Relaxed structures from a DFT study of these cases:
- bulk polar (Pca21) ZrO2; stress-free
- bulk fluorite-type CoSi2; stress-free
- a shorted capacitor of polar (Pca21) ZrO2 (111) between Si-ended CoSi2(111) electrodes; 6 cation planes thick, fluorite-type CoSi2 strained to fit the film, abrupt single-domain model

They can include metastable forms, forms that only their symmetry keeps from distorting, and reference structures, such as a clean host or a free molecule. Many lattices were held, and may come from another functional. Learned potentials proposed many of the starting structures, and made any amorphous part.

A periodic stack of film and electrode (12 Co, 48 O, 24 Si and 24 Zr atoms), relaxed in r2SCAN+rVV10 with its third lattice vector free:
108
Lattice="-3.5037 6.2559 0 -7.3049 0 0 2.4544 -1.2362 27.9376" pbc="T T T"
Zr -3.964 0.036 0.063
Zr -9.084 3.313 0.232
O -3.427 1.975 0.574
O -7.055 3.22 0.98
O -9.076 5.389 1.045
O -0.711 0.462 1.658
O -4.692 3.716 2.042
O -3.39 0.001 2.168
O -1.91 3.243 2.361
O -5.558 1.178 2.844
Zr -3.589 2.052 2.85
Zr -7.333 2.15 2.907
Zr -8.734 5.293 3.082
Zr -5.201 5.373 3.121
O -7.011 4.134 3.587
O -1.729 1.231 3.866
O -3.26 5.128 3.945
O -4.123 2.547 4.737
O -8.138 5.889 5.037
O -6.887 2.146 5.141
O -5.393 5.366 5.271
O -1.738 3.326 5.777
Zr -7.065 4.174 5.822
Zr -3.544 4.258 5.918
Zr -1.434 1.188 5.978
Zr -5.21 1.261 6.105
O 0.283 0.01 6.521
O -3.233 1.007 6.923
O -5.257 3.374 6.853
O -7.641 4.686 7.706
O -0.831 1.763 7.97
O -3.087 4.274 8.103
O -5.391 1.237 8.24
O -5.24 5.45 8.747
Zr 0.227 0.054 8.772
Zr -3.538 0.131 8.885
Zr -4.935 3.313 8.96
Zr -1.408 3.386 9.062
O -3.22 2.14 9.493
O -8.765 5.502 9.826
O -6.742 3.128 9.886
O -0.342 0.562 10.663
O -4.353 3.896 10.917
O -3.077 0.145 11.082
O -1.58 3.362 11.194
O -5.244 1.306 11.701
Zr -3.285 2.205 11.756
Zr -7.048 2.253 11.824
Zr -8.434 5.457 11.922
Zr -4.895 5.518 12.033
O -6.721 4.267 12.493
O -1.451 1.4 12.8
O -2.919 5.209 12.801
O -3.965 2.786 13.558
O -4.279 -0.196 13.954
O -6.578 2.264 14.022
O -5.108 5.554 14.15
O -1.344 3.477 14.683
Zr -6.772 4.311 14.661
Zr -3.196 4.31 14.795
Zr -1.018 1.255 14.88
Zr -4.999 1.346 15.051
O 0.634 0.048 15.192
O -2.972 1.709 15.658
O -5.026 3.692 15.769
Si -4.951 4.658 17.282
Si -3.019 1.78 17.361
Si -8.49 4.96 17.39
Si -6.806 1.802 17.463
Co -1.266 0.584 18.088
Co -4.899 0.816 18.086
Co -3.01 3.936 18.124
Co -6.785 3.876 18.257
Si 0.615 -0.258 19.023
Si -1.272 2.762 19.013
Si -4.875 2.884 18.989
Si -3.132 -0.286 19.05
Si -1.276 0.695 20.447
Si -4.907 0.779 20.436
Si -3.053 3.888 20.415
Si -6.754 3.889 20.532
Co 0.605 -0.297 21.308
Co -4.869 2.87 21.269
Co -3.119 -0.254 21.403
Co -1.306 2.798 21.362
Si -6.699 1.812 22.064
Si -4.765 4.952 22.154
Si -3.137 1.814 22.296
Si -8.424 4.909 22.274
Si 0.593 -0.311 23.633
Si -4.972 2.859 23.568
Si -1.397 2.859 23.691
Si -3.155 -0.245 23.755
Co 0.474 1.823 24.276
Co -4.756 4.941 24.425
Co -8.444 4.892 24.638
Co -3.255 1.911 24.714
Si -1.312 0.78 25.174
Si -6.558 3.839 25.229
Si -5.127 0.745 25.406
Si -3.004 4.006 25.567
O -5.919 3.541 26.764
O -5.766 0.586 26.992
O -3.215 4.171 27.35
O -3.178 -0.048 27.536
O -1.055 3.002 27.518
Zr -8.339 5.011 27.75
Zr -2.779 1.928 27.909
